Relaxed structures: Fm-3m La(100) on I4/mmm In(001)

4 cells of La(100) on 5 of In(001), with [01-1] along [120]; the film is strained by −0.5% and −0.5% in the plane and +1.5% along its normal. The learned potential PET-MAD placed the film on the substrate, for up to three pairs of terminations. DFT then relaxed up to 6 Å on each side of the interface, with the rest of the substrate held and the rest of the film rigid, and the same atoms of each slab alone.

The interface (In25La20), relaxed in r2SCAN+rVV10:
45
Lattice="3.307 6.614 0 -6.614 3.307 0 0 0 35.84" pbc="T T F"
In -6.613 3.306 6.755
In -3.306 3.306 6.755
In 0.001 3.306 6.755
In -3.306 6.613 6.755
In 0.001 6.613 6.755
In -1.652 1.648 9.113
In -4.959 4.955 9.113
In -1.652 4.955 9.113
In 1.655 4.955 9.113
In -1.652 8.262 9.113
In 0 0 11.47
In -3.307 3.307 11.47
In 0 3.307 11.47
In -3.307 6.614 11.47
In 0 6.614 11.47
In -1.662 1.628 14.034
In -4.972 4.974 13.95
In -1.665 5.019 14.036
In 1.6 4.975 14.038
In -1.618 8.281 14.039
In -3.256 3.308 16.332
In -0.082 3.327 16.333
In 3.278 6.558 16.33
In -3.315 6.696 16.337
In -0.018 6.622 16.72
La -1.114 1.466 19.006
La 1.427 4.429 19.009
La -2.24 5.176 19.015
La -1.469 8.825 19.012
La -1.701 3.318 21.912
La -5.005 4.981 21.852
La -0.023 6.609 21.924
La -3.31 8.271 21.915
La -0.859 0.839 24.362
La -4.166 2.493 24.362
La 0.794 4.146 24.362
La -2.513 5.8 24.362
La -1.687 3.303 27.114
La -4.994 4.957 27.114
La -0.034 6.61 27.114
La -3.341 8.264 27.114
La -0.871 0.817 29.48
La -4.178 2.47 29.48
La 0.783 4.124 29.48
La -2.524 5.777 29.48

The strained slab of Fm-3m La(100) alone (La20), relaxed in r2SCAN+rVV10:
20
Lattice="3.307 6.614 0 -6.614 3.307 0 0 0 24" pbc="T T F"
La -0.823 0.923 7.14
La -2.489 5.905 7.139
La -4.15 2.585 7.155
La 0.837 4.244 7.157
La -1.659 3.412 9.53
La -4.962 5.073 9.549
La 0.001 6.714 9.544
La -3.298 8.379 9.558
La -0.83 0.931 12.004
La -4.137 2.584 12.004
La 0.823 4.238 12.004
La -2.484 5.891 12.004
La -1.658 3.395 14.756
La -4.965 5.048 14.756
La -0.005 6.702 14.756
La -3.312 8.355 14.756
La -0.842 0.908 17.122
La -4.149 2.562 17.122
La 0.811 4.215 17.122
La -2.496 5.869 17.122
